Relaxed point defects in MgLi2SnSe4 (P212121)

Each is one defect in a periodic cell, named by the atoms that it adds and removes. Nearby atoms may have rearranged, and its site needn't be the most stable one. Unless it was free, the lattice is the bulk crystal's, which may come from another functional.

One Se vacancy (Li16Mg8Se31Sn8, charge +2), loosely relaxed in r2SCAN+rVV10:
63
Lattice="0 8.6524 -6.6792 0 8.6524 6.6792 14.4555 0 0" pbc="T T T"
Se 2.557 8.586 -6.515
Se 9.656 8.646 -6.397
Se 8.091 10.732 -3.993
Sn 13.185 10.895 -3.856
Mg 9.675 8.67 -3.745
Se 1.162 6.338 -3.56
Li 6.233 6.395 -3.501
Se 8.656 6.47 -3.065
Se 1.144 10.788 -3.12
Se 11.903 4.189 -3.018
Li 2.159 8.516 -3.049
Se 12.113 8.699 -3.023
Se 11.966 12.882 -3.047
Mg 2.255 13.03 -2.797
Mg 2.257 4.233 -2.717
Li 13.269 6.304 -2.726
Sn 6.419 11.594 -2.488
Li 8.553 2.313 -0.619
Li 12.043 4.226 -0.494
Sn 8.555 6.414 -0.532
Se 2.56 8.504 -0.51
Li 12.045 12.894 -0.497
Li 1.091 1.992 -0.359
Mg 12.154 8.643 -0.393
Li 1.13 10.636 -0.425
Se 13.394 15.041 -0.396
Sn 8.44 15.153 -0.438
Se 5.973 2.07 -0.253
Se 5.905 10.968 -0.153
Se 2.414 13.022 -0.204
Se 2.428 4.314 -0.111
Se 6.054 6.603 -0.085
Se 13.33 6.398 -0.019
Se 9.564 12.994 0.082
Se 9.601 8.638 0.242
Se 13.139 2.123 0.293
Se 13.192 10.825 0.325
Mg 4.972 4.317 0.39
Se 9.676 4.411 0.359
Sn 1.343 6.578 0.51
Se 6.102 15.384 0.536
Li 4.743 8.716 0.609
Mg 4.812 13.18 0.63
Sn 1.226 15.162 0.59
Li 8.3 10.904 0.712
Li 6.131 6.731 2.606
Li 9.679 13.049 2.611
Li 9.596 4.321 2.889
Mg 9.563 8.589 2.862
Sn 13.166 10.865 2.862
Se 4.795 4.467 3.089
Se 1.389 6.586 3.054
Se 4.677 8.734 3.184
Se 4.756 12.946 3.209
Se 8.415 10.877 3.351
Li 13.37 6.365 3.536
Se 12.021 8.664 3.574
Se 1.113 10.663 3.614
Se 8.389 6.47 3.68
Sn 5.931 10.783 3.902
Li 2.314 8.576 4.234
Li 4.867 8.397 5.844
Mg 12.147 8.591 6.192

One Se vacancy (Li16Mg8Se31Sn8, charge -2), loosely relaxed in r2SCAN+rVV10:
63
Lattice="0 8.6524 -6.6792 0 8.6524 6.6792 14.4555 0 0" pbc="T T T"
Se 2.508 8.663 -6.621
Se 9.579 8.696 -6.421
Sn 13.272 10.919 -3.878
Li 6.309 6.289 -3.811
Mg 9.529 8.701 -3.773
Se 1.218 6.548 -3.541
Sn 5.471 10.396 -3.204
Se 8.188 10.743 -3.171
Se 12.034 4.25 -3.06
Se 8.692 6.376 -3.106
Se 12.086 8.746 -3.132
Se 1.232 10.834 -3.13
Se 11.989 12.905 -3.127
Li 2.489 8.617 -2.887
Mg 2.387 4.412 -2.812
Li 13.326 6.403 -2.784
Mg 2.419 13.127 -2.843
Sn 8.507 6.291 -0.554
Li 12.023 12.87 -0.575
Sn 8.504 15.122 -0.599
Li 1.164 2.096 -0.499
Li 11.972 4.228 -0.497
Mg 12.112 8.677 -0.511
Li 1.237 10.73 -0.425
Se 5.564 10.79 -0.429
Se 2.638 8.568 -0.297
Se 2.397 4.432 -0.177
Li 8.081 10.881 -0.188
Se 2.348 13.142 -0.22
Se 13.238 15.115 -0.159
Se 13.295 6.455 -0.118
Se 6.059 6.564 0.041
Se 9.633 8.501 0.116
Se 9.623 13.031 0.116
Se 13.23 2.173 0.255
Se 9.574 4.206 0.295
Se 13.248 10.811 0.28
Se 6.144 15.247 0.344
Se 5.63 1.966 0.442
Sn 1.29 6.646 0.53
Mg 4.887 12.974 0.499
Sn 1.2 15.271 0.583
Mg 4.888 4.333 0.684
Li 8.045 2.222 0.877
Li 4.917 8.838 0.918
Se 8.412 10.864 2.523
Li 9.726 12.912 2.642
Mg 9.607 8.736 2.726
Li 6.181 6.654 2.769
Sn 13.264 10.898 2.834
Li 9.509 4.213 2.884
Se 1.257 6.608 3.089
Se 4.749 13.042 3.057
Se 4.877 4.421 3.252
Se 4.931 8.741 3.432
Se 8.616 6.532 3.526
Se 1.24 10.773 3.501
Se 12.081 8.732 3.577
Li 13.337 6.395 3.817
Li 2.523 8.591 4.072
Sn 6.291 10.969 4.188
Li 4.935 8.482 5.942
Mg 12.046 8.702 6.208

One Se vacancy (Li16Mg8Se31Sn8, charge +1, atomic moments summing to 0.6 μB), loosely relaxed in r2SCAN+rVV10:
63
Lattice="0 8.6524 -6.6792 0 8.6524 6.6792 14.4555 0 0" pbc="T T T"
Se 2.53 8.603 -6.538
Se 9.655 8.581 -6.435
Se 8.039 10.731 -3.959
Sn 13.199 10.905 -3.852
Mg 9.624 8.779 -3.767
Se 1.174 6.369 -3.56
Li 6.258 6.428 -3.563
Se 11.92 4.193 -3.06
Se 8.686 6.518 -3.104
Se 12.095 8.712 -3.055
Se 1.159 10.835 -3.124
Se 11.919 12.873 -3.073
Li 2.175 8.556 -3.005
Mg 2.389 13.067 -2.835
Mg 2.272 4.267 -2.703
Li 13.268 6.324 -2.747
Sn 6.853 12.077 -2.211
Sn 8.528 6.449 -0.573
Li 8.483 2.286 -0.477
Li 12.048 4.225 -0.527
Se 2.545 8.517 -0.461
Li 12.02 12.864 -0.523
Sn 8.452 15.101 -0.49
Li 1.084 2.019 -0.376
Mg 12.118 8.649 -0.426
Li 1.158 10.684 -0.439
Se 13.377 15.022 -0.373
Se 5.92 2.043 -0.221
Se 5.847 10.839 -0.174
Se 2.431 13.043 -0.214
Se 2.419 4.335 -0.104
Se 6.034 6.578 -0.123
Se 13.309 6.408 -0.049
Se 9.53 12.912 0.085
Se 9.578 8.672 0.237
Se 13.13 2.116 0.289
Se 9.677 4.44 0.262
Se 13.207 10.808 0.303
Mg 4.974 4.297 0.507
Sn 1.318 6.589 0.531
Se 6.097 15.264 0.459
Li 4.758 8.697 0.648
Sn 1.233 15.16 0.581
Mg 4.846 13.008 0.65
Li 8.149 10.872 0.798
Li 6.097 6.643 2.613
Li 9.646 13.033 2.631
Li 9.574 4.198 2.752
Sn 13.185 10.867 2.839
Mg 9.564 8.615 2.853
Se 4.845 4.454 3.09
Se 1.309 6.575 3.075
Se 4.704 8.699 3.226
Se 4.767 12.958 3.237
Se 8.411 10.872 3.434
Li 13.318 6.342 3.532
Se 8.456 6.445 3.619
Se 12.031 8.676 3.562
Se 1.134 10.687 3.594
Sn 5.915 10.777 3.938
Li 2.319 8.565 4.208
Li 4.86 8.369 5.87
Mg 12.138 8.577 6.185

One Li vacancy (Li15Mg8Se32Sn8, charge -1), relaxed in r2SCAN+rVV10:
63
Lattice="0 8.6524 -6.6792 0 8.6524 6.6792 14.4555 0 0" pbc="T T T"
Se 9.604 8.62 -6.513
Li 4.872 8.691 -6.278
Mg 9.566 8.698 -3.899
Sn 13.227 10.895 -3.884
Se 4.737 8.774 -3.712
Se 1.308 6.47 -3.602
Se 8.363 10.895 -3.486
Li 6.099 6.585 -3.282
Se 1.199 10.716 -3.211
Se 11.99 4.221 -3.1
Se 8.668 6.491 -3.114
Se 12.054 8.729 -3.119
Se 12.02 12.919 -3.127
Li 13.355 6.373 -2.894
Mg 2.424 12.959 -2.908
Mg 2.349 4.295 -2.816
Sn 5.919 10.759 -2.828
Li 2.472 8.525 -2.712
Li 11.974 4.23 -0.556
Sn 8.463 6.437 -0.58
Li 12.055 12.86 -0.601
Sn 8.443 15.071 -0.63
Li 1.101 2.04 -0.457
Mg 12.043 8.644 -0.487
Li 1.131 10.669 -0.513
Se 5.945 6.588 -0.446
Se 5.822 10.781 -0.276
Se 2.38 13.031 -0.264
Se 5.87 2.254 -0.242
Se 2.41 4.389 -0.186
Se 13.29 6.424 -0.206
Se 2.539 8.564 -0.177
Se 13.264 15.064 -0.103
Se 9.675 13.031 0.111
Se 13.156 2.159 0.25
Se 9.558 8.636 0.244
Se 9.638 4.455 0.329
Se 13.189 10.78 0.255
Mg 4.889 13.026 0.436
Li 8.268 2.307 0.496
Sn 1.242 6.572 0.543
Li 8.219 10.971 0.516
Sn 1.255 15.21 0.526
Se 6.199 15.196 0.487
Mg 4.933 4.473 0.573
Li 4.936 8.601 0.764
Li 9.679 13.07 2.622
Sn 13.213 10.862 2.802
Li 9.584 4.477 2.873
Mg 9.491 8.672 2.885
Se 1.297 6.476 3.084
Se 4.785 12.883 3.06
Se 4.936 4.383 3.18
Se 8.388 10.957 3.206
Se 5.007 8.551 3.266
Se 8.349 6.535 3.548
Se 12.039 8.679 3.539
Se 1.166 10.707 3.531
Li 2.562 8.533 3.821
Li 13.385 6.376 3.884
Sn 5.952 10.735 3.89
Mg 12.087 8.645 6.163
Se 2.454 8.555 6.388

One Mg vacancy (Li16Mg7Se32Sn8, charge -2), loosely relaxed in r2SCAN+rVV10:
63
Lattice="0 8.6524 -6.6792 0 8.6524 6.6792 14.4555 0 0" pbc="T T T"
Se 9.611 8.587 -6.482
Li 4.76 8.788 -6.042
Li 6.133 6.601 -3.856
Sn 13.286 10.833 -3.875
Mg 9.6 8.642 -3.848
Se 1.305 6.553 -3.565
Se 4.807 8.704 -3.52
Se 8.449 10.861 -3.475
Se 1.207 10.883 -3.301
Se 12.018 4.241 -3.096
Se 8.511 6.485 -3.085
Se 12.052 8.651 -3.116
Se 12.005 12.863 -3.15
Mg 2.358 4.351 -2.937
Li 13.403 6.372 -2.772
Li 2.357 8.712 -2.816
Sn 5.985 10.796 -2.836
Li 1.055 10.855 -0.703
Li 12.033 12.892 -0.64
Li 12.058 4.254 -0.548
Sn 8.406 6.415 -0.537
Mg 12.099 8.61 -0.506
Sn 8.447 15.06 -0.549
Li 1.073 2.141 -0.381
Se 2.376 4.459 -0.335
Se 2.387 8.678 -0.267
Se 5.96 10.839 -0.267
Se 5.924 2.189 -0.248
Se 13.299 6.419 -0.113
Se 2.355 13.04 -0.131
Se 13.299 15.046 -0.146
Se 6.033 15.238 0.134
Se 13.074 2.124 0.241
Se 9.658 4.411 0.209
Se 5.999 6.549 0.164
Se 9.587 8.594 0.216
Se 13.12 10.807 0.235
Se 9.683 13.062 0.25
Mg 4.811 12.983 0.437
Li 8.3 2.284 0.543
Li 4.747 8.792 0.543
Li 8.307 10.938 0.53
Mg 4.769 4.301 0.612
Sn 1.278 6.641 0.648
Sn 1.284 15.199 0.567
Li 9.66 4.398 2.748
Mg 9.602 8.639 2.839
Sn 13.225 10.878 2.777
Li 9.66 13.068 2.782
Li 6.061 6.495 2.901
Se 1.529 6.345 3.089
Se 4.771 8.733 3.099
Se 4.879 12.919 3.089
Se 4.774 4.234 3.178
Se 8.43 10.873 3.23
Se 12.103 8.661 3.513
Se 1.163 10.744 3.516
Se 8.511 6.481 3.585
Li 13.606 6.199 3.853
Li 2.369 8.502 3.924
Sn 5.984 10.736 3.888
Mg 12.119 8.593 6.135
Se 2.421 8.623 6.464

One Mg vacancy (Li16Mg7Se32Sn8, charge -1, atomic moments summing to 0.6 μB), loosely relaxed in r2SCAN+rVV10:
63
Lattice="0 8.6524 -6.6792 0 8.6524 6.6792 14.4555 0 0" pbc="T T T"
Se 9.625 8.604 -6.477
Li 4.785 8.759 -6.002
Li 6.159 6.565 -3.877
Mg 9.607 8.654 -3.846
Sn 13.267 10.859 -3.836
Se 1.336 6.555 -3.563
Se 4.843 8.675 -3.457
Se 8.432 10.877 -3.517
Se 12.021 12.911 -3.161
Se 8.53 6.491 -3.082
Se 12.087 8.663 -3.097
Se 1.178 10.976 -3.068
Se 12.012 4.228 -3.044
Li 2.394 8.768 -2.983
Mg 2.37 4.339 -2.931
Li 13.411 6.352 -2.792
Sn 5.992 10.803 -2.828
Li 12.017 12.906 -0.642
Li 1.078 2.134 -0.535
Li 12.043 4.21 -0.502
Sn 8.42 6.406 -0.536
Mg 12.101 8.609 -0.479
Sn 8.469 15.068 -0.547
Li 1.076 10.937 -0.423
Se 5.877 2.159 -0.281
Se 2.395 4.41 -0.338
Se 2.321 8.657 -0.266
Se 5.95 10.842 -0.267
Se 2.383 13.203 -0.341
Se 13.283 6.393 -0.098
Se 13.308 15.065 -0.14
Se 6.049 15.255 0.122
Se 9.654 4.397 0.222
Se 6.022 6.516 0.21
Se 9.593 8.589 0.224
Se 13.095 10.821 0.25
Se 13.165 2.121 0.286
Se 9.688 13.068 0.267
Li 4.781 8.738 0.42
Mg 4.823 13.012 0.375
Li 8.271 2.275 0.485
Li 8.306 10.941 0.527
Mg 4.797 4.279 0.627
Sn 1.257 6.54 0.603
Sn 1.278 15.258 0.565
Li 9.652 4.413 2.754
Mg 9.594 8.633 2.848
Sn 13.203 10.878 2.791
Li 9.65 13.05 2.802
Li 6.014 6.484 2.96
Se 4.693 8.731 3.016
Se 4.852 12.909 3.027
Se 1.591 6.248 3.066
Se 4.691 4.186 3.193
Se 8.384 10.858 3.225
Se 1.188 10.729 3.409
Se 12.115 8.651 3.532
Se 8.485 6.481 3.59
Sn 5.93 10.711 3.85
Li 13.629 6.226 3.869
Li 2.356 8.486 3.974
Mg 12.125 8.619 6.16
Se 2.434 8.683 6.507

One interstitial Se atom (Li16Mg8Se33Sn8, charge -2), relaxed in r2SCAN+rVV10:
65
Lattice="0 8.6524 -6.6792 0 8.6524 6.6792 14.4555 0 0" pbc="T T T"
Li 4.902 8.705 -6.032
Mg 9.772 8.819 -4.064
Sn 13.166 10.899 -4.055
Li 6.207 6.675 -4.046
Se 8.252 10.895 -3.644
Se 1.259 6.517 -3.539
Se 4.715 8.681 -3.541
Se 8.555 6.71 -3.225
Se 1.14 10.722 -3.079
Se 12.182 8.656 -2.997
Se 12.208 12.993 -3
Se 11.959 4.197 -2.949
Mg 2.378 4.371 -2.853
Sn 5.926 10.726 -2.773
Mg 2.296 12.92 -2.766
Li 13.325 6.339 -2.696
Li 2.383 8.591 -2.686
Sn 8.392 6.624 -0.676
Sn 8.387 14.805 -0.707
Li 1.765 1.966 -0.508
Li 0.95 10.683 -0.505
Li 12.024 12.969 -0.499
Li 12.088 3.893 -0.399
Mg 12.061 8.627 -0.432
Se 2.478 4.476 -0.252
Se 5.867 2.208 -0.229
Se 5.777 10.81 -0.215
Se 2.299 8.568 -0.15
Se 2.208 12.988 -0.126
Se 13.156 6.315 -0.002
Se 5.947 6.679 0.036
Se 5.953 15.124 -0.036
Se 13.16 15.262 0.011
Se 9.483 16.935 0.019
Se 9.567 4.608 0.077
Se 13.951 2.106 0.156
Se 9.597 12.819 0.173
Se 9.564 8.732 0.28
Se 13.076 10.828 0.336
Li 8.372 2.276 0.365
Mg 4.72 12.985 0.488
Mg 4.921 4.427 0.554
Sn 1.132 6.513 0.601
Li 4.654 8.759 0.625
Li 8.151 10.864 0.646
Sn 1.147 15.249 0.595
Se 10.857 2.123 1.173
Li 9.898 4.284 2.613
Li 6.168 6.596 2.724
Li 9.63 13.152 2.713
Mg 9.551 8.588 2.928
Sn 13.227 10.905 2.867
Se 1.302 6.464 3.133
Se 4.81 8.728 3.137
Se 4.871 12.975 3.111
Se 4.777 4.301 3.16
Se 8.41 10.886 3.319
Se 8.538 6.304 3.419
Se 1.254 10.77 3.424
Se 12.06 8.76 3.68
Li 2.41 8.559 3.798
Sn 5.97 10.774 3.911
Li 13.401 6.497 4.026
Se 2.666 8.292 6.292
Mg 12.087 9.003 6.325

One interstitial Se atom (Li16Mg8Se33Sn8, charge -1, atomic moments summing to 0.7 μB), loosely relaxed in r2SCAN+rVV10:
65
Lattice="0 8.6524 -6.6792 0 8.6524 6.6792 14.4555 0 0" pbc="T T T"
Li 4.875 8.706 -6.075
Li 6.194 6.657 -4.059
Mg 9.774 8.801 -4.084
Sn 13.25 10.882 -3.82
Se 8.353 10.928 -3.707
Se 4.765 8.712 -3.578
Se 1.286 6.517 -3.528
Se 8.541 6.727 -3.222
Se 1.249 10.704 -3.108
Se 11.963 4.211 -2.993
Se 12.164 8.66 -2.99
Se 12.171 12.971 -2.969
Mg 2.383 4.351 -2.852
Sn 6.005 10.736 -2.83
Li 13.359 6.33 -2.702
Mg 2.368 12.939 -2.748
Li 2.46 8.543 -2.642
Sn 8.348 6.652 -0.678
Sn 8.352 14.799 -0.705
Li 1.578 1.989 -0.494
Li 12.044 4.047 -0.458
Li 0.998 10.671 -0.492
Li 12.008 12.939 -0.462
Mg 12.036 8.62 -0.395
Se 5.855 10.808 -0.274
Se 5.86 2.203 -0.231
Se 2.424 4.432 -0.229
Se 2.331 8.562 -0.127
Se 2.234 12.982 -0.123
Se 5.924 15.12 -0.054
Se 9.56 4.639 0.038
Se 13.172 6.334 -0.002
Se 5.911 6.673 0.014
Se 13.175 15.198 0.024
Se 9.439 16.944 0.012
Li 8.353 2.295 0.242
Se 9.59 12.85 0.208
Se 13.698 2.103 0.298
Se 9.543 8.736 0.289
Se 13.104 10.809 0.319
Mg 4.893 4.413 0.536
Mg 4.752 12.951 0.484
Sn 1.149 6.515 0.617
Li 4.7 8.786 0.607
Sn 1.168 15.232 0.609
Li 8.175 10.882 0.685
Se 10.913 2.159 1.052
Li 9.904 4.341 2.568
Li 6.172 6.611 2.708
Li 9.601 13.164 2.748
Sn 13.212 10.898 2.849
Mg 9.537 8.596 2.937
Se 4.838 4.298 3.146
Se 1.314 6.449 3.148
Se 4.816 8.736 3.116
Se 4.876 12.965 3.105
Se 8.54 6.307 3.427
Se 8.427 10.895 3.362
Se 1.204 10.757 3.508
Se 12.064 8.732 3.646
Li 2.423 8.559 3.802
Sn 5.974 10.772 3.914
Li 13.423 6.468 4.036
Se 2.586 8.374 6.332
Mg 11.998 8.835 6.276

One interstitial Li atom (Li17Mg8Se32Sn8, charge +1), relaxed in r2SCAN+rVV10:
65
Lattice="0 8.6524 -6.6792 0 8.6524 6.6792 14.4555 0 0" pbc="T T T"
Se 9.597 8.589 -6.445
Li 4.751 8.72 -5.966
Li 6.127 6.58 -3.927
Sn 13.051 10.858 -3.915
Mg 9.521 8.654 -3.816
Se 1.242 6.398 -3.527
Se 8.352 10.912 -3.524
Se 4.769 8.715 -3.42
Se 1.107 10.774 -3.366
Se 12.014 4.15 -3.118
Se 8.482 6.469 -3.088
Se 12.02 8.644 -3.11
Se 11.922 12.882 -3.081
Li 2.285 8.575 -2.894
Li 13.312 6.293 -2.79
Sn 5.976 10.823 -2.756
Mg 2.308 12.979 -2.814
Mg 2.28 4.233 -2.742
Li 4.785 8.367 -0.843
Li 0.885 10.661 -0.752
Li 12.015 4.127 -0.604
Sn 8.443 6.387 -0.546
Mg 12.003 8.58 -0.476
Li 11.889 12.833 -0.547
Sn 8.432 15.078 -0.544
Se 2.308 8.575 -0.314
Se 5.816 2.147 -0.217
Se 5.729 10.729 -0.214
Se 2.331 12.904 -0.189
Se 13.233 14.979 -0.158
Se 2.329 4.357 -0.147
Se 13.196 6.349 -0.078
Se 2.399 17.139 -0.09
Se 5.981 15.257 0.08
Se 13.197 2.087 0.235
Se 9.667 4.387 0.238
Se 9.516 8.612 0.216
Se 13.056 10.762 0.2
Se 9.518 12.989 0.22
Se 6.067 6.573 0.288
Li 8.261 2.272 0.4
Mg 4.845 4.36 0.515
Mg 4.86 13.023 0.477
Sn 1.156 6.536 0.595
Li 8.126 10.887 0.637
Sn 1.165 15.097 0.616
Li 1.261 2.002 0.653
Li 3.059 10.246 1.482
Sn 13.237 10.813 2.734
Li 9.649 13.061 2.739
Li 9.575 4.463 2.754
Mg 9.558 8.675 2.849
Li 6.035 6.712 2.944
Se 4.657 8.87 2.938
Se 4.786 4.306 3.146
Se 1.294 6.523 3.13
Se 4.765 12.935 3.121
Se 1.246 10.651 3.306
Se 8.372 10.9 3.318
Se 12.07 8.649 3.533
Se 8.451 6.531 3.6
Li 13.345 6.324 3.824
Sn 5.929 10.759 3.921
Li 2.451 8.53 4.122
Mg 12.094 8.59 6.162

One interstitial Mg atom (Li16Mg9Se32Sn8, charge +2), relaxed in r2SCAN+rVV10:
65
Lattice="0 8.6524 -6.6792 0 8.6524 6.6792 14.4555 0 0" pbc="T T T"
Se 9.616 8.719 -6.476
Li 4.763 8.83 -6.096
Li 6.177 6.665 -3.834
Mg 9.581 8.747 -3.831
Sn 13.37 10.839 -3.832
Li 13.268 6.402 -3.69
Se 4.78 8.775 -3.576
Se 1.327 6.491 -3.544
Se 8.394 10.945 -3.456
Se 12.158 12.981 -3.256
Se 8.609 6.512 -3.179
Se 12.093 8.729 -3.161
Se 1.327 10.686 -3.241
Mg 2.42 4.33 -2.814
Mg 2.421 12.981 -2.82
Sn 5.971 10.769 -2.736
Li 2.515 8.478 -2.588
Li 9.745 12.794 -2.492
Li 10.396 2.79 -1.778
Sn 8.479 6.427 -0.648
Sn 8.413 15.22 -0.602
Li 1.067 2.105 -0.52
Mg 12.173 8.574 -0.545
Li 1.097 10.698 -0.531
Se 13.403 6.337 -0.42
Se 5.953 2.201 -0.238
Se 2.423 4.365 -0.182
Se 5.932 10.836 -0.205
Se 2.398 13.029 -0.193
Se 2.449 8.599 -0.092
Se 9.617 13.093 0.035
Se 9.63 4.329 0.132
Se 6.087 6.582 0.069
Se 13.326 15.124 0.083
Se 9.687 8.547 0.174
Se 13.137 10.792 0.193
Se 6.033 15.304 0.155
Se 13.106 2.297 0.275
Mg 4.905 4.359 0.536
Li 8.331 10.894 0.47
Mg 4.902 13.026 0.5
Sn 1.285 6.536 0.603
Li 4.839 8.757 0.639
Sn 1.386 15.249 0.609
Li 8.22 2.303 0.697
Li 12.044 13.045 0.652
Mg 12.027 4.648 0.878
Li 9.574 13.08 2.529
Sn 13.326 10.805 2.734
Li 6.296 6.591 2.756
Mg 9.627 8.597 2.78
Se 1.265 6.46 3.135
Se 4.919 12.95 3.13
Se 4.909 4.337 3.161
Se 4.929 8.693 3.152
Se 8.491 10.871 3.181
Se 11.99 12.831 3.407
Se 1.25 10.733 3.487
Se 8.673 6.402 3.553
Se 12.08 8.739 3.663
Li 2.517 8.522 3.844
Sn 6.027 10.766 3.914
Li 13.434 6.414 4.134
Mg 12.14 8.67 6.304
Se 2.438 8.63 6.385

One interstitial Sn atom (Li16Mg8Se32Sn9, charge +2), relaxed in r2SCAN+rVV10:
65
Lattice="0 8.6524 -6.6792 0 8.6524 6.6792 14.4555 0 0" pbc="T T T"
Se 9.599 8.625 -6.507
Li 4.788 8.813 -6.051
Li 13.211 6.422 -4.026
Mg 9.543 8.755 -3.887
Sn 13.302 10.815 -3.942
Li 6.109 6.611 -3.8
Se 8.346 10.979 -3.671
Se 1.252 6.475 -3.585
Se 4.754 8.74 -3.549
Se 1.265 10.681 -3.323
Se 8.56 6.537 -3.177
Se 12.06 8.681 -3.224
Mg 2.341 4.311 -2.856
Se 12.119 12.831 -2.94
Sn 5.976 10.752 -2.799
Mg 2.396 12.939 -2.845
Li 2.432 8.481 -2.682
Li 9.594 12.655 -2.356
Li 12.093 4.215 -0.981
Sn 8.433 6.46 -0.656
Mg 12.124 8.614 -0.643
Li 1.089 10.664 -0.612
Li 1.067 2.018 -0.473
Sn 8.364 15.131 -0.504
Se 5.915 2.187 -0.256
Se 5.956 10.814 -0.262
Se 2.35 4.342 -0.219
Se 13.247 6.341 -0.163
Se 2.387 8.543 -0.178
Se 2.364 12.984 -0.222
Li 12.089 12.994 -0.157
Se 13.326 15.172 0.017
Se 9.781 4.434 0.084
Se 6.049 6.554 0.07
Se 13.171 10.76 0.138
Se 5.962 15.255 0.138
Se 13.107 2.252 0.217
Se 9.586 13.037 0.15
Se 9.653 8.565 0.251
Li 8.311 2.288 0.383
Mg 4.843 4.331 0.505
Mg 4.866 12.964 0.484
Sn 1.246 6.499 0.599
Li 4.788 8.757 0.552
Sn 1.392 15.232 0.564
Li 8.262 10.888 0.676
Sn 11.196 6.007 1.839
Sn 13.297 10.85 2.678
Li 9.615 13.047 2.701
Li 6.228 6.562 2.758
Mg 9.547 8.697 2.964
Se 4.869 4.306 3.126
Se 1.29 6.443 3.127
Se 4.875 8.68 3.068
Se 4.836 12.927 3.104
Se 8.423 10.924 3.319
Se 12.042 12.917 3.261
Se 1.194 10.704 3.505
Se 8.601 6.403 3.627
Se 12.109 8.716 3.564
Li 2.497 8.527 3.808
Sn 5.951 10.744 3.889
Li 13.497 6.404 4.149
Mg 12.098 8.705 6.182
Se 2.504 8.58 6.348

One interstitial Sn atom (Li16Mg8Se32Sn9, charge +3, atomic moments summing to 0.7 μB), loosely relaxed in r2SCAN+rVV10:
65
Lattice="0 8.6524 -6.6792 0 8.6524 6.6792 14.4555 0 0" pbc="T T T"
Se 9.608 8.627 -6.567
Li 4.806 8.807 -6.05
Li 13.198 6.409 -4.045
Sn 13.304 10.851 -3.984
Li 6.128 6.608 -3.872
Mg 9.547 8.778 -3.938
Se 8.343 10.987 -3.698
Se 1.23 6.47 -3.565
Se 4.765 8.714 -3.55
Se 1.248 10.704 -3.321
Se 8.575 6.566 -3.185
Se 12.052 8.719 -3.247
Se 12.095 12.908 -2.986
Mg 2.32 4.299 -2.866
Sn 5.971 10.739 -2.813
Mg 2.414 12.942 -2.812
Li 2.426 8.473 -2.703
Li 9.591 12.592 -2.329
Li 12.09 4.236 -0.993
Sn 8.37 6.484 -0.675
Mg 12.109 8.634 -0.679
Li 1.093 10.669 -0.603
Li 1.076 1.981 -0.457
Sn 8.405 15.102 -0.512
Se 5.898 2.202 -0.255
Se 5.984 10.8 -0.274
Se 2.309 4.327 -0.218
Se 2.344 8.519 -0.194
Se 2.374 12.965 -0.196
Se 13.163 6.358 -0.031
Li 12.101 13.022 -0.045
Se 5.985 15.245 0.027
Se 13.345 15.174 0.022
Se 9.776 4.486 0.11
Se 6.003 6.562 0.059
Se 13.166 10.764 0.109
Se 13.097 2.266 0.18
Se 9.606 13.006 0.151
Li 8.292 2.292 0.378
Se 9.705 8.456 0.377
Mg 4.805 4.328 0.512
Li 4.756 8.78 0.539
Mg 4.886 12.953 0.471
Sn 1.248 6.483 0.642
Sn 1.413 15.219 0.589
Li 8.262 10.883 0.724
Sn 11.131 6.006 1.838
Sn 13.313 10.806 2.645
Li 6.242 6.54 2.731
Li 9.635 13.082 2.691
Se 4.875 4.303 3.129
Se 4.925 8.693 3.051
Mg 9.506 8.778 3.116
Se 4.821 12.958 3.094
Se 1.313 6.449 3.16
Se 12.054 12.87 3.256
Se 8.411 11.006 3.362
Se 12.092 8.643 3.523
Se 1.189 10.667 3.514
Se 8.681 6.395 3.572
Li 2.555 8.521 3.803
Sn 5.926 10.782 3.895
Li 13.533 6.407 4.174
Mg 12.124 8.69 6.17
Se 2.528 8.553 6.353

One interstitial Sn atom (Li16Mg8Se32Sn9, charge +1, atomic moments summing to 0.7 μB), relaxed in r2SCAN+rVV10:
65
Lattice="0 8.6524 -6.6792 0 8.6524 6.6792 14.4555 0 0" pbc="T T T"
Se 9.6 8.622 -6.488
Li 4.777 8.824 -6.025
Li 13.229 6.405 -4.009
Li 6.09 6.592 -3.868
Mg 9.567 8.678 -3.854
Sn 13.309 10.788 -3.925
Se 1.289 6.508 -3.555
Se 8.403 10.944 -3.621
Se 4.809 8.726 -3.525
Se 1.381 10.695 -3.257
Se 8.481 6.485 -3.196
Se 12.011 8.497 -3.185
Se 12.087 13.006 -2.945
Mg 2.339 4.321 -2.844
Sn 6.017 10.751 -2.792
Mg 2.45 12.914 -2.798
Li 2.479 8.525 -2.656
Li 9.614 12.717 -2.366
Li 12.119 4.232 -0.994
Sn 8.416 6.45 -0.672
Mg 12.086 8.577 -0.654
Li 1.062 10.654 -0.658
Li 1.025 2.018 -0.549
Sn 8.338 15.161 -0.506
Se 5.932 10.818 -0.251
Se 5.953 2.171 -0.248
Se 2.357 4.314 -0.213
Se 2.351 12.996 -0.176
Li 12.06 13.026 -0.184
Se 13.241 6.334 -0.058
Se 2.367 8.537 -0.149
Se 13.34 15.192 0.022
Se 13.097 2.25 0.125
Se 9.778 4.427 0.052
Se 6.031 6.535 0.093
Se 13.128 10.756 0.108
Se 5.92 15.255 0.123
Se 9.578 8.623 0.164
Se 9.547 13.053 0.151
Li 8.345 2.296 0.436
Mg 4.845 4.302 0.515
Li 4.778 8.739 0.525
Mg 4.842 12.962 0.508
Sn 1.257 6.478 0.639
Sn 1.392 15.26 0.59
Li 8.237 10.914 0.663
Sn 11.157 6.009 1.874
Sn 13.289 10.844 2.649
Li 9.62 13.044 2.699
Li 6.198 6.575 2.76
Mg 9.562 8.665 2.851
Se 4.915 4.305 3.133
Se 4.859 8.705 3.055
Se 4.843 12.919 3.127
Se 1.358 6.43 3.168
Se 12.051 12.917 3.241
Se 8.447 10.895 3.303
Se 1.215 10.718 3.424
Se 12.111 8.701 3.516
Se 8.546 6.435 3.627
Li 2.497 8.546 3.83
Sn 5.982 10.738 3.894
Li 13.534 6.43 4.149
Mg 12.098 8.723 6.146
Se 2.502 8.612 6.368
